Relaxed structures from a DFT study of these cases:
- (1-ethyl-1,4-cyclohexadiene)(ethylbenzene)ruthenium adsorbed on bare Pt(111)
- the reaction Ru(PhEt)(Et-chd) → Ru(Et-chd)* + PhEt* (Ru(PhEt)(Et-chd) = (1-ethyl-1,4-cyclohexadiene)(ethylbenzene)ruthenium) on bare Pt(111)
- the reaction Ru(PhEt)(Et-chd) → C16H21Ru* + H* (by C-H scission; Ru(PhEt)(Et-chd) = (1-ethyl-1,4-cyclohexadiene)(ethylbenzene)ruthenium) on bare Pt(111)

They can include metastable forms and reference structures, such as a clean host or a free molecule. Learned potentials proposed many of the starting structures, and made any amorphous part.

A slab (C16H22Pt64Ru), relaxed in r2SCAN+rVV10 with the first 32 atoms held:
103
Lattice="11.1024 0 0 -5.5512 9.615 0 0 0 30" pbc="T T F"
Pt 0 1.602 6
Pt 2.776 1.602 6
Pt 5.551 1.602 6
Pt 8.327 1.602 6
Pt -1.388 4.006 6
Pt 1.388 4.006 6
Pt 4.163 4.006 6
Pt 6.939 4.006 6
Pt -2.776 6.41 6
Pt 0 6.41 6
Pt 2.776 6.41 6
Pt 5.551 6.41 6
Pt -4.163 8.814 6
Pt -1.388 8.814 6
Pt 1.388 8.814 6
Pt 4.163 8.814 6
Pt 1.388 0.801 8.266
Pt 4.163 0.801 8.266
Pt 6.939 0.801 8.266
Pt 9.715 0.801 8.266
Pt 0 3.205 8.266
Pt 2.776 3.205 8.266
Pt 5.551 3.205 8.266
Pt 8.327 3.205 8.266
Pt -1.388 5.609 8.266
Pt 1.388 5.609 8.266
Pt 4.163 5.609 8.266
Pt 6.939 5.609 8.266
Pt -2.776 8.012 8.266
Pt 0 8.012 8.266
Pt 2.776 8.012 8.266
Pt 5.551 8.012 8.266
Pt 2.772 0.028 10.514
Pt 4.171 2.391 10.512
Pt 6.975 2.384 10.539
Pt 9.715 2.375 10.523
Pt -2.765 4.808 10.487
Pt 0.029 4.796 10.523
Pt 2.788 4.831 10.54
Pt 5.57 4.806 10.489
Pt -4.158 7.223 10.489
Pt -1.358 7.203 10.513
Pt 0.016 9.604 10.502
Pt 5.55 9.601 10.514
Pt 8.34 0.013 10.574
Pt 1.429 2.447 10.572
Pt 1.405 7.215 10.561
Pt 4.137 7.208 10.575
Pt 0.057 1.592 12.746
Pt -1.385 3.985 12.722
Pt 4.256 3.991 12.74
Pt 5.583 1.603 12.761
Pt 6.978 3.997 12.79
Pt -2.779 6.404 12.774
Pt 5.627 6.4 12.798
Pt -0.057 6.455 12.827
Pt -4.124 8.793 12.803
Pt -1.393 8.828 12.779
Pt 1.372 8.825 12.848
Pt 2.821 1.577 12.942
Pt 1.454 3.945 12.918
Pt 2.875 6.459 12.949
Pt 4.241 8.829 12.878
Pt 8.366 1.592 13.063
C 1.533 5.23 14.441
H 2.881 1.512 14.485
H 5.756 1.128 14.849
H -0.364 1.802 14.854
H -0.57 5.154 14.936
C 0.275 5.841 14.858
H 3.616 5.064 15.038
C 2.761 5.736 14.994
Ru 2.824 8.674 15.047
C 8.556 1.798 15.158
H 8.29 2.86 15.259
H -2.481 6.098 15.383
H -1.323 8.26 15.501
C 9.989 1.512 15.61
H 6.209 3.377 15.784
C 0.264 6.911 15.818
H 5.492 9.155 15.793
C 7.621 0.901 15.913
C 6.147 1.205 15.882
C 10.104 0.053 15.971
C 2.735 6.79 16.009
C -1.048 7.496 16.248
H 5.611 0.439 16.45
C 5.8 2.592 16.426
H 4.715 2.721 16.446
C -2.205 6.508 16.363
C 1.455 7.338 16.395
H -0.877 2.134 16.491
H 3.503 6.688 16.768
H -3.089 7.015 16.751
H -1.962 5.677 17.031
C 3.67 9.241 16.976
H -0.903 8.027 17.194
C 8.151 0.617 17.324
H 1.384 7.931 17.297
H 6.182 2.737 17.44
H 3.914 8.419 17.64
H 8.517 1.516 17.848
H 7.366 0.182 17.944

A slab (C16H22Pt64Ru), relaxed in r2SCAN+rVV10 with the first 32 atoms held:
103
Lattice="11.1024 0 0 -5.5512 9.615 0 0 0 30" pbc="T T F"
Pt 0 1.602 6
Pt 2.776 1.602 6
Pt 5.551 1.602 6
Pt 8.327 1.602 6
Pt -1.388 4.006 6
Pt 1.388 4.006 6
Pt 4.163 4.006 6
Pt 6.939 4.006 6
Pt -2.776 6.41 6
Pt 0 6.41 6
Pt 2.776 6.41 6
Pt 5.551 6.41 6
Pt -4.163 8.814 6
Pt -1.388 8.814 6
Pt 1.388 8.814 6
Pt 4.163 8.814 6
Pt 1.388 0.801 8.266
Pt 4.163 0.801 8.266
Pt 6.939 0.801 8.266
Pt 9.715 0.801 8.266
Pt 0 3.205 8.266
Pt 2.776 3.205 8.266
Pt 5.551 3.205 8.266
Pt 8.327 3.205 8.266
Pt -1.388 5.609 8.266
Pt 1.388 5.609 8.266
Pt 4.163 5.609 8.266
Pt 6.939 5.609 8.266
Pt -2.776 8.012 8.266
Pt 0 8.012 8.266
Pt 2.776 8.012 8.266
Pt 5.551 8.012 8.266
Pt 2.782 0.01 10.485
Pt 5.573 0 10.536
Pt 1.388 2.422 10.486
Pt 4.172 2.414 10.494
Pt 6.959 2.403 10.529
Pt 9.703 2.406 10.518
Pt -2.764 4.813 10.509
Pt 0.011 4.838 10.54
Pt 2.786 4.838 10.525
Pt 5.566 4.804 10.507
Pt -4.148 7.209 10.501
Pt -1.35 7.202 10.543
Pt 4.155 7.206 10.533
Pt 5.543 9.609 10.492
Pt 8.309 0.001 10.585
Pt 1.404 7.238 10.553
Pt 0.035 1.641 12.751
Pt 2.788 1.633 12.792
Pt 5.541 1.663 12.785
Pt -1.369 4.033 12.799
Pt 1.416 4.004 12.777
Pt 4.193 4.019 12.794
Pt 6.967 4.029 12.81
Pt -2.743 6.416 12.803
Pt 5.589 6.41 12.791
Pt -4.134 8.815 12.774
Pt 4.245 8.812 12.791
Pt -1.441 8.852 12.753
Pt 8.351 1.642 12.916
Pt 0.081 6.439 12.933
Pt 2.822 6.419 12.904
Pt 1.331 8.918 12.995
H -0.364 1.47 14.783
C 2.281 6.538 14.922
C 0.832 6.904 14.85
C 0.626 8.373 15.019
H -0.425 8.675 14.991
Ru 3.056 9.6 14.981
H -4.902 8.71 15.235
H 2.453 5.513 15.265
H 4.79 1.216 15.481
H 0.162 6.277 15.453
C 10.48 0.78 15.617
H 6.268 2.146 15.707
C 3.139 7.502 15.674
H 4.142 7.148 15.891
H 1.442 0.461 15.955
C -5.044 9.493 16.002
C 1.328 9.006 16.149
C 5.51 1.557 16.231
H -2.678 8.161 16.24
H 9.031 2.194 16.32
C 9.532 1.25 16.539
C 2.512 8.371 16.613
H 4.974 2.218 16.916
C 6.14 0.396 16.992
H 6.459 6.862 16.973
C -2.825 7.945 17.302
C 5.923 8.876 17.357
H -2.22 7.069 17.545
H -0.199 9.465 17.53
C -4.302 7.686 17.615
H 2.936 8.58 17.583
H 6.822 0.78 17.754
H -2.45 8.793 17.88
C 9.724 0.938 18.002
C 5.079 9.382 18.26
H 8.771 0.803 18.527
H -0.948 1.842 18.462
H 6.682 7.357 18.651
H 5.031 8.933 19.25
